Relaxed structures: Im-3m Fe(100) on Fm-3m TiC(100)

5 cells of Fe(100) on 4 of TiC(100), with [012] along [011]; the film is strained by −4.2% and −4.2% in the plane and +4.6% along its normal. The learned potential PET-MAD placed the film on the substrate, for up to three pairs of terminations. DFT then relaxed up to 6 Å on each side of the interface, with the rest of the substrate held and the rest of the film rigid, and the same atoms of each slab alone.

The strained slab of Im-3m Fe(100) alone (Fe45), relaxed in r2SCAN+rVV10:
45
Lattice="6.1178 0 0 0 6.1178 0 0 0 25.6" pbc="T T F"
Fe 2.144 0.306 6.766
Fe 4.591 1.53 6.766
Fe 0.92 2.753 6.766
Fe 3.368 3.977 6.766
Fe 5.815 5.2 6.766
Fe 0.308 0.918 8.257
Fe 2.755 2.142 8.257
Fe 5.202 3.365 8.257
Fe 1.532 4.589 8.257
Fe 3.979 5.812 8.257
Fe 2.144 0.306 9.78
Fe 4.591 1.53 9.78
Fe 0.92 2.753 9.78
Fe 3.367 3.977 9.78
Fe 5.814 5.201 9.78
Fe 0.308 0.918 11.291
Fe 2.755 2.142 11.291
Fe 5.202 3.365 11.291
Fe 1.532 4.589 11.291
Fe 3.979 5.812 11.291
Fe 2.144 0.306 12.8
Fe 4.591 1.53 12.8
Fe 0.92 2.753 12.8
Fe 3.367 3.977 12.8
Fe 5.814 5.201 12.8
Fe 0.308 0.918 14.293
Fe 2.755 2.142 14.293
Fe 5.202 3.365 14.293
Fe 1.532 4.589 14.293
Fe 3.979 5.812 14.293
Fe 2.144 0.306 15.786
Fe 4.591 1.53 15.786
Fe 0.92 2.753 15.786
Fe 3.367 3.977 15.786
Fe 5.814 5.201 15.786
Fe 0.308 0.918 17.279
Fe 2.755 2.142 17.279
Fe 5.202 3.365 17.279
Fe 1.532 4.589 17.279
Fe 3.979 5.812 17.279
Fe 2.144 0.306 18.772
Fe 4.591 1.53 18.772
Fe 0.92 2.753 18.772
Fe 3.367 3.977 18.772
Fe 5.814 5.201 18.772
